Relaxed structures from a DFT study of these cases:
- an O vacancy with added H near the interface of amorphous HfO2 on amorphous In2O3
- an O vacancy near the interface of amorphous HfO2 on amorphous In2O3

They can include metastable forms and reference structures, such as a clean host or a free molecule. Learned potentials proposed many of the starting structures, and made any amorphous part.

A periodic cell (HHf40In52O157, charge +3), relaxed in HSE06:
250
Lattice="11 0 0 0 11 0 0 0 26.2338" pbc="T T T"
Hf 5.353 5.555 0.109
O 10.924 9.537 0.053
O 9.538 7.257 0.342
Hf 7.763 8.25 0.262
O 5.832 9.562 0.294
O 10.993 4.59 0.384
O 1.096 0.919 0.554
In 9.832 0.259 0.666
O 3.794 6.595 0.663
O 7.698 0.966 0.82
In 1.716 5.768 0.791
O 2.739 3.765 0.977
O 2.795 9.792 1.128
In 5.712 0.476 1.422
In 0.76 2.943 1.385
In 4.336 8.444 1.452
O 3.81 1.413 1.617
O 8.716 9.471 1.723
O 9.923 1.984 1.913
O 5.655 4.741 1.901
O 6.623 7.562 1.895
In 7.964 2.869 2
In 10.695 8.431 1.984
O 1.443 7.339 2.211
In 2.128 0.251 2.445
In 4.213 3.304 2.627
O 6.082 2.182 2.786
O 8.44 4.723 2.881
O 1.057 4.76 2.852
O 0.249 10.234 3.135
In 6.782 5.915 3.206
O 1.329 2.014 3.273
In 7.41 9.143 3.319
O 5.675 10.342 3.254
O 4.21 7.896 3.474
In 10.26 5.35 3.643
O 10.052 7.451 3.815
In 2.466 6.683 3.855
In 10.355 1.521 3.954
O 8.337 2.066 4.141
O 3.59 4.903 4.088
In 6.481 1.006 4.538
O 3.777 2.478 4.63
In 1.773 3.662 4.6
O 7.289 7.507 4.57
O 2.622 10.738 4.553
O 10.576 3.496 4.874
In 4.236 9.418 4.898
O 7.901 10.4 4.907
O 6.426 5.054 5.149
In 0.831 9.685 5.092
O 2.296 8.171 5.453
In 8.292 3.6 5.553
O 1.318 5.631 5.568
O 10.659 0.491 5.732
O 9.223 5.449 5.671
In 4.792 3.916 5.758
In 9.151 7.474 5.757
O 5.045 0.211 5.984
In 3.098 1.12 6.135
O 6.575 2.546 6.128
In 6.11 6.858 6.202
O 10.441 8.92 6.536
O 1.672 2.708 6.592
O 4.883 8.443 6.649
In 8.979 10.506 6.627
In 10.825 4.723 6.894
In 2.45 6.744 7.025
O 4.401 5.662 7.073
O 7.661 7.836 7.28
O 4.217 2.651 7.488
O 9.556 3.02 7.472
O 1.866 0.015 7.591
In 0.222 1.53 7.565
In 5.9 1.348 7.703
O 7.402 10.767 7.955
O 10.126 6.373 8.138
O 1.583 4.996 8.181
In 5.901 9.287 8.271
O 7.342 5.024 8.545
O 10.095 10.976 8.472
In 0.284 9.165 8.643
In 2.747 3.426 8.688
O 1.67 7.652 8.689
In 5.384 5.402 8.944
O 4.612 10.96 8.908
In 8.312 6.885 9.078
In 8.417 3.371 9.318
O 5.902 7.38 9.291
O 6.713 2.047 9.488
O 1.329 2.096 9.469
In 2.586 0.275 9.578
In 0.542 5.977 9.682
O 9.484 8.662 9.756
O 4.084 4.375 10.049
In 8.564 10.746 9.956
O 10.123 4.399 10.055
O 6.592 9.822 10.375
O 1.394 9.851 10.447
In 5.552 0.727 10.723
O 9.239 1.773 10.703
In 0.115 2.913 11.095
O 3.586 1.165 11.221
O 7.855 6.956 11.313
In 5.906 7.975 11.29
O 7.316 4.105 11.42
O 0.513 7.078 11.448
O 3.842 7.208 11.398
H 6.366 3.929 11.453
O 1.579 4.608 11.458
In 9.66 8.183 11.84
In 2.091 8.45 11.798
In 3.537 5.237 11.936
O 8.925 10.19 12.049
O 6.651 0.919 12.416
In 8.116 2.377 12.431
O 0.85 1.72 12.718
O 9.872 3.953 12.867
In 3.022 2.145 12.972
O 4.439 3.672 12.995
In 8.127 5.449 12.972
In 0.313 5.495 13.001
O 5.826 8.747 13.167
O 0.178 9.051 13.272
In 10.47 10.976 13.273
O 9.614 6.834 13.463
O 3.094 9.04 13.478
In 7.247 10.2 13.451
O 9.275 1.564 13.983
O 7.169 3.385 14.119
O 4.02 6.021 14.135
O 1.485 3.987 14.204
O 6.79 5.92 14.46
O 3.638 0.996 14.553
Hf 0.087 2.636 14.658
O 0.863 6.498 14.739
Hf 4.474 8.076 14.713
Hf 5.382 4.297 14.794
O 8.763 9.298 14.762
In 2.245 10.402 14.79
O 0.516 0.533 15.063
O 6.933 0.382 15.195
Hf 10.495 8.053 15.151
Hf 2.446 5.502 15.548
Hf 7.946 2.229 15.665
O 9.639 3.644 15.665
O 6.146 8.35 15.744
O 1.231 8.856 15.749
O 3.582 3.825 15.858
O 3.886 9.753 16.007
Hf 4.921 0.613 16.2
O 5.909 2.62 16.246
O 9.267 6.53 16.251
O 3.346 7.194 16.298
Hf 7.189 6.839 16.389
O 9.177 0.875 16.594
O 0.884 2.413 16.569
O 5.729 5.358 16.615
Hf 8.133 10.113 16.576
O 10.1 9.44 16.981
Hf 9.381 4.755 17.328
Hf 0.111 0.716 17.431
O 1.768 5.038 17.367
Hf 2.289 8.511 17.436
O 8.024 3.242 17.508
O 6.238 10.686 17.467
O 3.67 1.163 17.61
Hf 2.567 3.092 17.647
O 7.808 8.364 17.71
O 1.575 10.391 17.902
Hf 6.233 4.027 17.991
O 0.682 7.476 18.145
O 7.633 5.643 18.215
O 4.393 3.465 18.515
O 10.622 4.444 18.784
O 8.468 10.356 18.826
O 1.513 1.66 18.92
Hf 9.959 8.601 18.873
O 10.114 1.508 19.05
Hf 6.556 9.653 19.14
O 3.218 9.02 19.228
Hf 2.945 0.129 19.409
Hf 1.221 5.809 19.396
O 5.84 7.824 19.451
O 2.134 3.869 19.617
O 3.148 6.282 19.581
O 9.03 7.189 19.909
O 4.987 10.732 19.907
Hf 0.251 2.905 20.139
O 6.127 4.48 20.063
Hf 7.134 6.396 20.271
O 10.509 9.885 20.279
Hf 8.943 0.58 20.444
Hf 4.099 3.638 20.498
O 7.218 1.778 20.604
Hf 4.034 7.634 20.588
O 0.482 7.418 20.661
O 3.667 1.681 20.788
O 7.196 10.215 21.063
O 0.311 4.899 21.174
O 1.947 10.706 21.218
O 9.598 2.454 21.337
O 8.44 5.118 21.305
Hf 5.648 0.754 21.554
O 5.489 6.643 21.626
Hf 7.469 3.464 21.839
Hf 0.857 9.07 21.785
O 3.215 4.703 21.925
Hf 9.891 6.529 21.875
O 1.094 2.438 21.985
O 7.822 7.571 22.021
O 5.387 2.852 22.121
O 2.768 7.996 22.112
O 9.331 0.099 22.38
O 10.021 8.508 22.678
O 4.27 10.9 22.729
Hf 2.499 1.055 22.814
Hf 8.049 9.548 22.905
Hf 1.326 4.431 23.009
O 6.506 4.755 23.23
Hf 10.242 1.742 23.295
O 0.561 6.412 23.26
O 6.779 0.291 23.501
O 8.229 2.712 23.492
Hf 4.45 4.385 23.548
Hf 6.617 6.759 23.488
O 6.204 8.79 23.706
O 0.842 0.553 23.816
O 2.991 2.824 23.786
O 1.165 8.984 23.882
O 10.762 3.621 23.987
O 9.093 6.29 23.953
Hf 2.636 7.302 24.107
O 4.691 6.362 24.22
O 2.565 5.236 24.395
Hf 5.054 10.303 24.556
Hf 10.479 7.868 24.746
O 8.62 9.052 24.827
O 3.173 0.459 24.855
O 9.36 1.071 25.04
O 3.531 8.93 24.959
Hf 7.451 1.765 25.109
In 9.43 4.698 25.293
O 4.956 3.838 25.444
O 5.508 1.135 25.58
O 6.889 6.618 25.601
O 1.265 7.287 25.649
Hf 1.79 10.156 25.561
In 3.528 2.265 25.867
O 7.918 3.539 26.137

A periodic cell (Hf40In52O158), relaxed in r2SCAN:
250
Lattice="11 0 0 0 11 0 0 0 26.2338" pbc="T T T"
O 10.918 9.511 0.025
Hf 5.354 5.555 0.142
Hf 7.745 8.239 0.234
O 5.877 9.528 0.209
O 9.53 7.191 0.26
O 0.011 4.613 0.401
O 1.111 0.876 0.539
In 9.849 0.252 0.617
O 3.798 6.631 0.625
O 7.744 0.902 0.736
In 1.738 5.808 0.811
O 2.747 3.764 0.978
O 2.836 9.732 1.116
In 5.739 0.418 1.364
In 0.796 2.942 1.382
O 3.8 1.354 1.576
In 4.409 8.426 1.58
O 8.702 9.416 1.691
O 9.941 2.005 1.847
O 5.571 4.737 1.934
O 6.565 7.528 1.852
In 7.971 2.879 1.975
In 10.69 8.444 1.986
O 1.463 7.394 2.241
In 2.154 0.212 2.442
O 6.113 2.12 2.606
In 4.213 3.199 2.662
O 8.39 4.811 2.713
O 1.068 4.841 2.868
O 5.589 10.194 3.134
O 0.211 10.284 3.123
O 1.388 2.019 3.274
In 6.691 5.904 3.257
In 7.405 9.102 3.329
O 4.233 7.654 3.545
In 10.18 5.348 3.587
O 9.907 7.462 3.726
In 10.304 1.447 3.877
In 2.397 6.576 3.916
O 8.271 2.067 4.057
O 3.532 4.641 4.196
In 6.337 1.013 4.509
O 2.673 10.646 4.483
O 4.294 2.137 4.582
In 1.635 3.666 4.643
O 7.141 7.487 4.625
O 10.484 3.457 4.735
O 7.868 10.433 4.848
In 4.23 9.211 4.977
In 0.848 9.715 5.131
O 6.495 4.907 5.153
O 2.275 8.149 5.475
In 8.346 3.529 5.59
O 1.323 5.64 5.61
O 10.623 0.501 5.693
O 9.244 5.469 5.662
In 9.087 7.509 5.703
In 4.856 3.762 5.814
O 5.088 10.923 6.039
In 3.182 0.99 6.081
O 6.689 2.395 6.23
In 6.161 6.638 6.389
O 1.762 2.62 6.496
O 10.417 8.918 6.508
In 8.927 10.501 6.612
O 4.716 8.138 6.789
In 10.802 4.895 6.992
In 2.677 6.779 7.116
O 4.496 5.418 7.203
O 7.677 7.81 7.284
O 4.227 2.419 7.45
O 9.636 3.069 7.428
In 0.221 1.517 7.513
O 1.82 10.919 7.507
In 5.93 1.195 7.757
O 7.36 10.608 7.991
O 1.622 5.021 8.158
O 10.241 6.544 8.223
In 5.829 9.142 8.332
O 10.045 0.014 8.439
O 7.454 4.969 8.436
In 2.729 3.358 8.526
In 0.271 9.105 8.599
O 1.828 7.682 8.815
O 4.565 10.842 8.934
In 8.365 6.892 9.123
In 5.534 5.166 9.175
In 8.472 3.329 9.28
O 6.046 7.236 9.297
O 1.282 2.073 9.412
In 2.525 0.254 9.533
O 6.782 1.907 9.559
In 0.676 5.973 9.753
O 9.503 8.73 9.765
In 8.51 10.738 9.941
O 3.993 4.119 9.964
O 10.174 4.434 9.983
O 6.557 9.718 10.465
O 1.321 9.861 10.471
In 5.483 0.597 10.762
O 9.224 1.843 10.773
In 0.122 2.962 11.088
O 3.511 1.034 11.257
O 3.962 7.049 11.315
In 6.037 7.743 11.344
O 7.377 4.339 11.4
O 6.11 5.135 11.362
O 8.083 7.022 11.361
O 1.627 4.619 11.473
O 0.612 7.133 11.505
In 2.337 8.382 11.518
In 3.725 5.045 11.841
In 9.795 8.265 11.852
O 8.896 10.23 12.062
In 7.926 2.412 12.38
O 6.535 0.891 12.484
O 0.812 1.748 12.723
O 9.947 4.012 12.898
In 2.966 2.072 12.968
In 8.24 5.506 13.015
In 0.419 5.553 13.029
O 4.367 3.555 13.142
In 10.434 0.088 13.215
O 5.837 8.622 13.209
O 3.078 8.91 13.408
O 0.129 9.168 13.413
In 7.215 10.143 13.431
O 9.712 6.894 13.521
O 9.201 1.637 13.951
O 7.126 3.39 14.102
O 4.085 5.991 14.206
O 1.482 4.002 14.257
O 3.57 0.906 14.547
O 6.894 5.913 14.54
Hf 0.044 2.691 14.647
In 2.147 10.305 14.639
Hf 4.461 8.04 14.714
Hf 5.37 4.299 14.8
O 0.886 6.513 14.831
O 8.645 9.203 14.822
O 0.49 0.58 15.075
O 6.889 0.369 15.194
Hf 10.474 8.067 15.17
Hf 7.91 2.228 15.644
Hf 2.461 5.494 15.579
O 9.59 3.679 15.661
O 6.082 8.33 15.837
O 1.215 8.867 15.788
O 3.568 3.793 15.912
O 3.815 9.725 15.985
Hf 4.856 0.573 16.162
O 5.884 2.613 16.247
O 9.288 6.546 16.32
O 3.345 7.175 16.345
Hf 7.18 6.835 16.402
O 9.141 0.881 16.568
O 0.833 2.461 16.592
O 5.701 5.359 16.649
Hf 8.084 10.122 16.568
O 10.094 9.508 16.972
Hf 9.366 4.756 17.34
Hf 0.096 0.705 17.374
O 1.766 5.046 17.402
Hf 2.301 8.528 17.427
O 8.008 3.228 17.517
O 6.171 10.648 17.454
O 3.647 1.146 17.602
Hf 2.548 3.088 17.645
O 7.844 8.369 17.741
O 1.547 10.392 17.935
Hf 6.211 4.005 17.989
O 7.619 5.633 18.232
O 0.677 7.496 18.165
O 4.381 3.431 18.536
O 10.613 4.445 18.799
Hf 9.929 8.604 18.821
O 8.422 10.401 18.806
O 1.507 1.661 18.928
O 10.106 1.503 19.021
Hf 6.532 9.656 19.133
O 3.222 9.017 19.241
Hf 2.928 0.135 19.4
Hf 1.217 5.816 19.402
O 5.837 7.815 19.428
O 2.122 3.871 19.637
O 3.16 6.252 19.6
O 9.071 7.153 19.889
O 4.972 10.749 19.9
Hf 0.244 2.901 20.122
O 6.116 4.473 20.071
Hf 7.142 6.389 20.241
O 10.472 9.86 20.259
Hf 8.933 0.587 20.414
Hf 4.08 3.643 20.508
O 7.2 1.777 20.572
Hf 4.038 7.625 20.586
O 0.526 7.398 20.698
O 3.641 1.688 20.799
O 7.178 10.21 21.054
O 0.299 4.901 21.19
O 1.923 10.712 21.206
O 9.581 2.47 21.304
O 8.436 5.112 21.291
Hf 5.636 0.754 21.551
O 5.499 6.63 21.608
Hf 7.458 3.459 21.81
Hf 0.851 9.073 21.771
O 3.202 4.712 21.946
Hf 9.892 6.518 21.859
O 1.079 2.443 21.985
O 7.825 7.579 21.976
O 5.376 2.839 22.129
O 2.785 7.991 22.113
O 9.329 0.105 22.352
O 10.02 8.512 22.662
O 4.257 10.879 22.706
Hf 2.486 1.043 22.815
Hf 8.052 9.545 22.875
Hf 1.31 4.429 23.03
O 6.503 4.74 23.217
Hf 10.24 1.76 23.266
O 0.536 6.401 23.298
O 8.216 2.693 23.45
O 6.779 0.281 23.473
Hf 6.641 6.742 23.464
Hf 4.452 4.383 23.559
O 6.204 8.773 23.661
O 0.823 0.553 23.793
O 2.981 2.815 23.789
O 9.041 6.295 23.897
O 1.175 8.988 23.858
O 10.735 3.637 24
Hf 2.658 7.291 24.101
O 4.692 6.363 24.184
O 2.554 5.229 24.424
Hf 5.064 10.28 24.533
Hf 10.482 7.873 24.723
O 3.163 0.429 24.84
O 8.615 9.057 24.807
O 3.554 8.915 24.915
O 9.376 1.077 24.991
Hf 7.456 1.762 25.083
In 9.416 4.779 25.344
O 5.505 1.135 25.539
O 4.954 3.845 25.452
O 6.893 6.588 25.577
Hf 1.823 10.096 25.576
O 1.29 7.337 25.652
In 3.526 2.248 25.863
O 7.902 3.539 26.098
